Relaxed structures: amorphous As6Ge5Se89

A learned potential made each cell by melting and quenching, and DFT then relaxed it at 0 K.

A cell of the glass, with its volume free (As6Ge5Se89), relaxed in r2SCAN+rVV10:
100
Lattice="14.5953 0 0 0 14.5953 0 0 0 14.5953" pbc="T T T"
Se 7.343 2.48 0.325
Se 1.264 3.263 0.506
Se 10.452 7.901 0.499
Se 11.284 3.502 0.795
Se 7.282 5.995 1.166
Se 0.353 9.415 1.236
Se 5.731 13.925 1.193
Se 2.074 13.614 1.272
Se 4.144 5.021 1.63
Se 3.994 12.369 1.61
Se 1.843 5.245 1.669
Se 12.687 1.848 1.824
Se 11.262 9.675 1.771
Se 12.575 12.779 2.285
Se 8.356 2.052 2.402
Se 2.177 8.707 2.495
Se 5.954 8.904 2.465
Se 7.721 11.674 2.945
Se 10.708 14.094 2.915
Se 8.339 5.588 3.228
Se 1.695 1.588 3.481
As 8.135 9.365 3.512
Se 7.284 3.578 3.847
Se 5.002 7.459 4.019
Se 11.216 8.894 4.043
Se 14.093 12.925 4.05
As 12.899 2.141 4.24
Se 11.352 4.028 4.217
Se 2.375 10.336 4.325
Se 9.301 12.81 4.276
Se 0.403 3.343 4.354
Se 13.398 9.323 4.728
Se 5.092 0.776 5.03
Se 2.809 0.995 5.538
Se 2.284 6.565 5.541
Ge 3.497 8.615 5.476
Se 5.491 13.094 5.545
Se 13.224 11.471 5.675
Se 7.381 9.705 5.768
Se 10.523 4.269 6.363
Se 7.213 7.466 6.406
Se 13.923 5.73 6.463
Se 2.297 12.279 6.959
Se 4.307 4.404 7.085
Se 14.243 0.143 7.316
Se 11.834 6.115 7.302
Se 12.981 2.16 7.504
Se 9.254 1.559 7.581
Se 4.36 9.144 7.605
Se 9.717 12.583 7.566
As 4.356 13.398 7.668
Se 0.459 9.032 7.811
As 2.638 6.032 7.861
Se 0.711 4.535 8.02
Se 8.922 7.244 8.118
Ge 2.378 10.318 8.271
Se 3.885 2.549 8.438
Se 8.284 14.175 8.493
As 11.267 1.179 8.842
Se 8.18 5.162 8.843
Se 11.387 12.035 9.149
Se 5.388 11.81 9.21
Se 10.986 9.724 9.283
Se 14.531 14.044 9.533
Se 5.827 2.031 9.648
As 14.388 9.711 10.053
Se 11.313 2.993 10.435
Se 1.751 0.587 10.457
Se 5.121 6.388 10.632
Se 2.039 10.622 10.578
Se 14.55 7.421 10.755
Se 7.337 5.618 10.976
Se 5.234 8.679 10.971
Se 4.542 12.811 11.175
Se 0.418 2.425 11.313
Se 1.736 4.339 11.285
Se 9.365 2.256 11.555
Ge 10.576 9.288 11.598
Se 10.773 6.914 11.658
Se 5.651 2.983 11.789
Se 9.782 14.569 11.89
Se 6.441 13.906 12.062
Ge 12.939 7.592 12.469
Se 8.718 10.289 12.673
Se 12.533 9.929 12.826
Se 4.043 1.664 12.957
Se 14.355 12.883 12.972
Se 13.149 0.364 13.254
Ge 2.801 3.662 13.313
Se 4.885 8.93 13.298
Se 1.816 13.831 13.494
Se 12.525 4.3 13.6
Se 2.743 8.069 13.569
Se 4.395 5.37 13.888
Se 1.492 10.1 13.853
Se 10.994 14.384 13.898
Se 6.948 12.847 14.101
Se 8.375 4.505 14.273
Se 13.614 6.293 14.345
Se 8.328 8.537 14.268

A cell of the glass, with its volume free (As6Ge5Se89), relaxed in r2SCAN+rVV10:
100
Lattice="14.5535 0 0 0 14.5535 0 0 0 14.5535" pbc="T T T"
Se 1.816 6.053 0.257
Se 3.392 7.896 0.314
Se 12.004 12.386 0.332
Se 6.892 1.699 0.638
Se 6.602 6.949 0.749
Se 3.438 12.048 0.709
Se 14.531 9.721 0.891
Se 8.862 6.403 1.379
Se 12.823 8.191 1.35
Se 4.529 4.278 1.746
Se 13.619 11.627 1.902
Se 11.798 4.537 1.99
Se 7.179 14.414 2.046
As 11.856 2.118 2.198
Se 6.637 3.408 2.257
Se 6.501 10.009 2.275
Se 9.512 14.235 2.337
Se 3.012 8.833 2.479
Se 2.854 2.946 2.711
Se 14.403 14.504 2.901
Se 13.794 5.162 3.171
Se 13.096 7.411 3.533
Se 5.118 8.458 3.474
Se 13.823 2.189 3.563
Se 10.288 1.293 3.872
Se 9.604 11.308 4.016
Se 7.242 11.385 4.059
Se 10.364 9.124 4.413
Se 2.186 4.384 4.465
Se 4.387 13.535 4.514
Se 7.726 7.251 4.692
Se 0.129 13.503 4.988
Se 8.246 3.816 5.136
Se 4.941 1.131 5.19
Se 6.475 5.357 5.313
Se 11.657 4.748 5.548
Se 2.123 9.861 5.475
Se 12.595 12.61 5.69
As 2.052 7.438 5.778
Se 7.221 0.913 5.95
Se 13.252 10.399 6.083
Se 3.121 12.847 6.439
Se 1.398 1.731 6.455
Se 2.987 3.61 6.496
Se 10.604 8.65 6.726
As 4.256 9.921 6.651
Se 4.241 7.431 6.783
Se 7.101 13.208 6.764
Se 9.655 4.498 6.924
Ge 8.332 8.006 6.879
Se 13.148 4.7 7.296
Se 7.313 10.077 7.58
Se 11.974 0.699 7.84
Se 13.521 7.029 7.77
Se 0.213 10.657 7.882
Se 9.67 1.307 7.984
Se 1.285 7.052 8.014
As 4.156 13.955 8.33
Se 10.422 12.078 8.42
Ge 8.701 13.723 8.458
Se 0.744 1.213 8.574
Se 7.888 6.395 8.576
Se 3.44 10.23 8.951
Se 7.207 2.819 9.258
Se 5.228 4.125 9.444
Se 11.939 13.582 9.457
Se 2.061 13.936 9.5
Se 4.805 11.999 9.656
Se 6.252 7.629 9.807
As 7.47 9.699 9.977
Se 13.641 10.733 9.96
Se 3.507 2.864 10.379
Se 9.663 8.712 10.36
Se 7.42 13.918 10.502
Se 12.37 2.697 10.982
Se 14.037 8.668 11.04
Se 0.275 5.214 11.119
Se 8.303 2.983 11.315
Se 3.165 7.515 11.414
As 0.131 2.868 11.735
Se 8.762 0.611 11.882
Se 10.505 10.261 11.908
Se 7.987 6.233 12.174
Se 13.99 14.079 12.203
Se 1.454 8.92 12.279
Ge 2.179 5.606 12.477
Se 3.412 3.549 12.632
Se 1.064 12.532 12.714
Se 11.731 6.196 12.892
Ge 12.015 3.838 13.027
Se 6.451 11.875 13.027
Se 6.276 5.42 13.565
Se 4.605 10.634 13.74
Ge 9.597 5.624 13.795
Se 9.442 9.712 13.94
Se 2.759 13.764 13.872
Se 9.964 3.226 14.084
Se 14.053 3.199 14.085
Se 12.79 14.479 14.229
Se 8.284 11.688 14.49

A cell of the glass, with its volume free (As6Ge5Se89), relaxed in r2SCAN+rVV10:
100
Lattice="14.5795 0 0 0 14.5795 0 0 0 14.5795" pbc="T T T"
Se 4.623 1.649 0.221
Se 1.4 0.205 0.605
Se 3.806 5.346 0.59
Se 10.394 8.967 0.605
Se 13.198 10.961 0.69
Se 8.425 7.804 1.134
Se 3.103 3.209 1.168
Se 12.155 7.546 1.282
Se 5.327 11.016 1.461
Se 11.866 12.629 1.749
Se 2.07 12.941 1.932
Se 5.659 5.869 2.029
Se 9.919 0.566 2.287
As 7.597 14.531 2.274
Se 4.372 12.947 2.394
Se 0.033 10.328 2.458
Se 13.216 2.122 2.626
Se 1.291 5.816 2.588
Se 7.928 11.125 3.361
Se 6.514 1.741 3.525
Se 0.72 2.306 3.622
Se 8.091 3.542 3.564
Se 9.764 6.33 3.8
Se 12.908 9.544 3.844
Se 11.81 3.541 3.932
Ge 11.681 11.597 3.913
Se 4.85 5.011 4.034
Se 13.938 6.204 3.961
Ge 9.916 2.104 4.108
Se 3.178 8.69 4.131
Ge 2.91 6.343 4.267
Se 7.725 7.572 4.35
Se 7.263 13.219 4.262
Se 0.053 13.212 4.364
Se 9.704 10.583 4.796
Se 3.093 0.476 5.32
As 0.708 0.677 5.435
Se 12.521 13.152 5.506
As 7.761 5.892 6.135
Se 9.706 0.882 6.159
Ge 0.112 6.241 6.245
Se 10.183 6.179 6.161
Se 2.305 5.391 6.342
Se 6.239 9.103 6.29
Se 3.813 11.439 6.322
As 3.803 9.024 6.446
Se 0.067 8.548 6.705
Se 13.9 2.909 7.041
Se 1.645 11.779 7.177
Se 11.563 9.678 7.345
Se 10.442 2.653 7.48
Se 8.6 12.077 7.474
Se 3.452 0.269 7.673
Se 13.297 5.111 7.795
Se 6.722 7.373 7.824
Se 4.966 3.823 7.934
Se 5.382 1.508 8.089
Se 8.361 3.582 8.157
Se 9.566 10.086 8.456
Se 13.202 10.924 8.595
Se 13.908 1.6 8.972
As 14.083 8.701 9.064
Se 5.389 10.486 9.195
Se 7.456 12.894 9.293
Ge 2.016 11.266 9.494
Se 3.946 4.728 9.82
Se 10.298 7.07 9.78
Se 8.781 0.245 9.977
Se 1.309 2.148 10.099
Se 1.677 9.023 10.08
Se 4.095 12.026 10.357
Se 0.437 12.748 10.444
As 8.862 3.697 10.525
Se 10.958 4.923 10.47
Se 7.404 5.636 10.764
Se 6.401 9.12 11.058
Se 10.491 11.711 11.309
Se 6.997 0.874 11.359
Se 0.454 3.809 11.524
Se 12.161 0.202 11.581
Se 5.495 4.524 11.58
Se 11.893 9.8 11.754
Se 10.215 8.176 11.918
Se 13.57 6.848 12.429
Se 3.833 1.354 12.66
Se 11.971 2.199 12.739
Se 14.536 11.884 12.667
Se 1.279 6.877 12.928
Se 5.181 9.595 12.892
Se 11.09 13.154 13.037
Se 2.024 14.291 13.017
Se 1.999 10.807 13.295
Se 14.163 2.773 13.436
Se 8.05 1.026 13.51
Se 8.02 6.514 13.781
Se 6.337 11.458 13.971
Se 9.308 4.57 14.099
Se 12.488 5.866 14.287
Se 1.431 8.789 14.325
Se 7.439 3.078 14.4

A cell of the glass, with its volume free (As6Ge5Se89), relaxed in r2SCAN+rVV10:
100
Lattice="14.5852 0 0 0 14.5852 0 0 0 14.5852" pbc="T T T"
Se 2.495 1.766 0.109
Ge 9.208 5.35 0.108
Se 3.24 7.317 0.164
Se 6.456 10.385 0.18
Se 7.501 3.72 0.447
Se 8.412 7.496 0.707
Se 4.427 11.22 0.984
Se 1.747 5.688 1.053
Se 11.137 4.434 1.227
Se 11.822 11.312 1.165
As 9.043 2.028 1.305
Se 12.213 7.518 1.314
Se 8.212 11.445 1.359
Se 12.119 0.075 1.746
Se 13.326 9.467 1.712
Se 5.424 1.536 2.475
As 6.25 13.859 2.526
Se 1.773 9.312 2.59
Se 14.041 3.256 2.698
Se 7.324 7.064 2.724
As 13.071 12.653 2.741
Se 1.823 14.279 2.699
Se 12.392 1.759 3.382
Se 4.182 4.731 3.592
Se 3.535 8.088 3.555
Se 8.34 13.829 3.807
As 3.68 0.755 3.974
Se 1.301 2.691 4.14
Se 5.147 9.65 4.24
Se 10.749 5.925 4.338
Se 9.615 9.767 4.294
Ge 8.924 7.505 4.428
Se 4.838 13.291 4.418
Se 0.503 10.01 4.464
Se 11.651 12.933 4.682
Se 2.142 4.776 4.816
Se 1.069 13.701 4.831
Se 1.985 11.577 5.36
Se 5.364 3.953 5.55
Se 7.553 4.608 5.54
Se 12.384 7.201 5.479
Se 8.128 0.746 5.584
Se 12.68 11.463 6.204
Se 7.641 6.882 6.341
Ge 10.735 10.081 6.387
Se 5.202 9.509 6.576
Se 10.576 2.784 6.845
Se 14.178 4.432 6.942
Se 13.606 0.909 6.957
Se 4.733 0.561 7.188
Se 6.964 14.291 7.327
Se 11.264 7.977 7.387
Se 4.636 11.506 7.725
Se 0.616 8.079 7.909
Se 9.573 11.421 7.947
Se 11.502 0.889 7.965
Se 0.356 2.448 8.095
Se 3.494 5.546 8.129
Se 1.148 12.666 8.204
Se 9.888 4.204 8.523
Se 7.951 9.798 8.455
Ge 0.122 5.917 8.716
Se 7.65 3.399 8.839
Se 4.537 2.106 8.901
Se 2.694 10.99 8.958
Se 5.419 6.209 9.216
As 13.556 8.803 9.562
Se 12.798 12.725 9.827
Se 1.966 4.945 9.87
Se 5.079 8.51 9.861
Se 8.932 8.468 10.137
Se 12.972 6.513 10.214
Se 0.409 13.681 10.186
Se 8.628 14.388 10.306
Se 5.046 13.4 10.464
Se 3.779 0.774 10.751
Se 0.712 9.405 11.137
Se 7.575 3.103 11.164
Se 10.402 0.29 11.72
Se 6.98 13.299 11.721
Se 7.488 5.371 11.793
Se 0.114 1.89 11.884
Se 11.702 12.881 11.861
Se 7.977 9.514 11.973
Se 5.798 8.46 12.079
Se 9.727 5.762 12.398
Se 2.975 6.761 12.496
Se 11.984 8.972 12.602
Se 4.016 4.63 12.663
Se 13.844 10.401 12.723
Se 0.065 4.084 12.765
Se 2.457 12.955 12.841
Se 12.756 7.013 13.617
Ge 2.149 3.982 13.97
Se 0.464 13.346 14.027
As 0.181 1.159 14.187
Se 10.899 2.551 14.408
Se 7.775 0.445 14.529
Se 9.091 13.06 14.464
Se 4.138 13.278 14.46

A cell of the glass, with its volume free (As6Ge5Se89), relaxed in r2SCAN+rVV10:
100
Lattice="14.4415 0 0 0 14.4415 0 0 0 14.4415" pbc="T T T"
Se 9.09 5.528 0.247
Se 9.698 12.41 0.232
Se 12.011 12.79 0.306
Se 12.889 6.398 0.576
Se 11.977 4.305 1.059
Se 12.986 10.848 1.245
Se 7.379 9.01 1.452
Se 5.846 10.722 1.694
Se 8.577 0.974 1.897
Se 4.046 1.713 1.852
Se 14.397 1.78 1.979
Se 0.003 13.901 2.09
Se 5.932 3.08 2.202
Se 8.79 13.047 2.28
Se 5.154 5.269 2.504
Se 1.355 9.15 2.826
Se 2.175 13.274 2.798
Se 2.118 4.812 3.008
As 11.006 8.735 3.009
Se 8.786 9.611 3.327
Se 8.553 5.803 3.485
Se 3.491 8.34 3.519
Se 4.781 10.248 3.768
Se 10.791 6.435 3.872
Se 8.646 1.937 3.997
Se 14.414 4.696 4.008
Se 5.945 14.023 4.134
Ge 4.105 1.126 4.174
Se 10.763 2.963 4.258
Se 0.845 10.702 4.467
Se 11.267 12.045 4.485
As 3.892 5.055 4.631
Se 2.253 14.271 4.948
Se 14.124 6.804 4.967
Se 11.402 9.763 5.213
Se 13.142 13.194 5.229
Se 6.314 7.485 5.428
Se 4.741 2.971 5.545
Se 7.704 5.555 5.644
Se 11.653 1.658 5.967
Se 5.681 13.051 6.271
Se 1.091 2.774 6.42
Se 0.077 9.71 6.518
Se 9.19 13.486 6.671
Se 8.105 9.824 6.845
Se 3.506 10.773 7.045
Se 1.817 4.914 7.206
Se 14.344 6.188 7.299
Se 2.111 8.841 7.347
Se 5.237 7.477 7.493
Se 12.679 13.35 7.582
Se 5.792 0.327 7.753
Se 2.412 1.482 7.854
Se 10.684 2.504 7.946
As 9.682 11.358 7.898
Se 8.263 0.543 8.122
Se 10.9 6.465 8.287
Se 0.383 12.827 8.367
Ge 6.531 9.256 8.522
Se 12.739 3.052 9.017
Se 4.788 10.915 9.011
Se 0.968 0.42 9.397
As 10.948 8.543 9.468
Ge 12.035 5.12 9.883
Se 8.722 11.893 10.024
Se 4.207 5.103 10.182
Se 7.342 7.81 10.29
Se 8.548 4.668 10.391
Se 3.169 7.19 10.469
Se 13.001 8.44 10.645
Se 2.12 10.736 10.654
Se 13.978 6.102 10.788
Se 7.695 2.54 10.899
Se 11.944 13.529 10.868
Se 0.589 3.433 10.985
Se 3.991 0.341 11.065
Se 6.237 14.105 11.221
Se 10.653 11.577 11.323
Se 9.331 8.394 11.38
Se 10.569 0.836 11.565
Ge 2.719 3.952 11.694
Se 10.476 4.793 11.71
Se 0.156 11.227 11.894
Se 5.762 10.606 12.288
Se 3.685 1.992 12.732
Ge 3.375 10.693 12.695
As 3.938 7.162 12.803
Se 0.858 13.27 12.771
Se 6.383 12.718 13.106
Se 7.507 2.726 13.259
Se 5.905 4.359 13.328
As 12.664 3.213 13.432
Se 2.56 5.357 13.642
Se 7.294 6.326 13.611
Se 11.113 1.369 13.795
Se 12.856 9.395 13.841
Se 2.593 8.799 13.909
Se 0.372 2.342 14.147
Se 2.665 12.512 14.094
Se 11.088 7.839 14.323

A cell of the glass, with its volume free (As6Ge5Se89), relaxed in r2SCAN+rVV10:
100
Lattice="14.6059 0 0 0 14.6059 0 0 0 14.6059" pbc="T T T"
Se 8.391 2.032 0.026
Se 1.929 9.641 0.016
Se 2.769 5.265 0.306
Se 6.418 13.558 0.489
Se 0.112 3.068 0.995
As 1.813 1.419 1.544
Se 5.635 3.892 1.507
Se 0.303 14.153 1.529
Se 14.057 6.603 1.562
Se 6.221 9.417 1.573
Se 8.667 6.21 1.673
Se 10.571 10.079 1.735
Se 9.815 13.796 1.674
Se 6.368 6.201 1.76
Se 2.537 8.481 1.953
Se 14.188 10.547 2.029
Se 11.24 3.273 2.099
As 7.704 2.937 2.193
Se 11.939 6.951 2.578
Se 6.589 0.909 2.938
Se 4.755 10.608 2.943
Se 8.966 11.177 2.966
Se 1.462 12.811 3.149
Se 12.231 10.9 3.283
Se 11.468 14.309 3.332
As 0.62 8.872 3.454
As 11.478 4.948 3.805
Se 1.89 1.739 3.946
Se 10.584 1.788 3.861
Se 3.131 14.36 3.935
Se 9.27 5.931 4.022
Se 6.019 12.337 3.976
Se 4.469 6.542 4.486
Se 8.346 9.363 4.5
Se 5.467 1.785 4.754
Se 2.131 10.174 4.908
Ge 6.933 10.894 5.651
Se 8.419 14.273 5.721
Se 2.509 6.486 5.77
Se 13.761 12.356 5.754
As 6.159 7.444 5.97
Se 6.954 1.236 6.636
Se 14.566 3.889 6.637
Ge 0.622 10.671 6.644
Se 11.591 12.278 6.73
Se 5.334 9.567 6.799
Se 8.794 3.97 6.888
Se 10.585 5.491 7.018
Se 0.707 0.334 7.082
Se 8.177 12.38 7.115
Se 10.653 9.192 7.27
Se 14.305 8.586 7.367
Se 3.752 3.065 7.494
Ge 3.454 5.43 7.663
Ge 1.483 2.457 7.827
Se 5.686 6.186 7.958
Se 9.526 7.347 8.117
Se 2.174 11.749 8.152
Se 12.539 9.375 8.7
Ge 13.563 3.827 8.798
Se 11.752 13.371 8.803
Se 11.874 2.16 8.888
Se 0.864 13.506 8.954
Se 8.792 1.021 9.102
Se 8.437 3.408 9.139
Se 2.434 8.394 9.318
Se 12.799 5.96 9.494
Se 7.487 9.933 9.464
Se 2.122 6.094 9.558
Se 6.125 11.751 9.78
Se 0.825 2.994 10.061
Se 3.812 0.284 10.313
Se 5.595 1.765 10.365
Se 4.463 8.552 10.647
Se 11.074 12.022 10.594
Se 7.617 0.77 11.123
Se 11.449 2.632 11.123
Se 4.39 10.768 11.222
Se 8.428 5.917 11.434
Se 8.861 9.601 11.418
Se 13.965 5.798 11.562
Se 12.745 10.751 11.76
Se 4.836 4.864 11.862
Se 1.397 11.838 12.122
Se 13.087 1.207 12.201
Se 2.779 0.603 12.43
Se 7.72 7.94 12.567
Se 7.006 4.619 12.748
Se 12.168 6.29 13.003
Se 3.675 6.483 13.145
Se 0.705 8.166 13.172
Se 13.863 12.097 13.281
Se 2.925 13.073 13.368
Se 7.356 11.904 13.637
Se 1.205 3.891 13.732
Se 6.364 1.027 13.986
Se 5.729 10.273 14.015
Se 12.169 0.849 14.252
As 13.212 8.011 14.369
Se 11.002 13.296 14.355
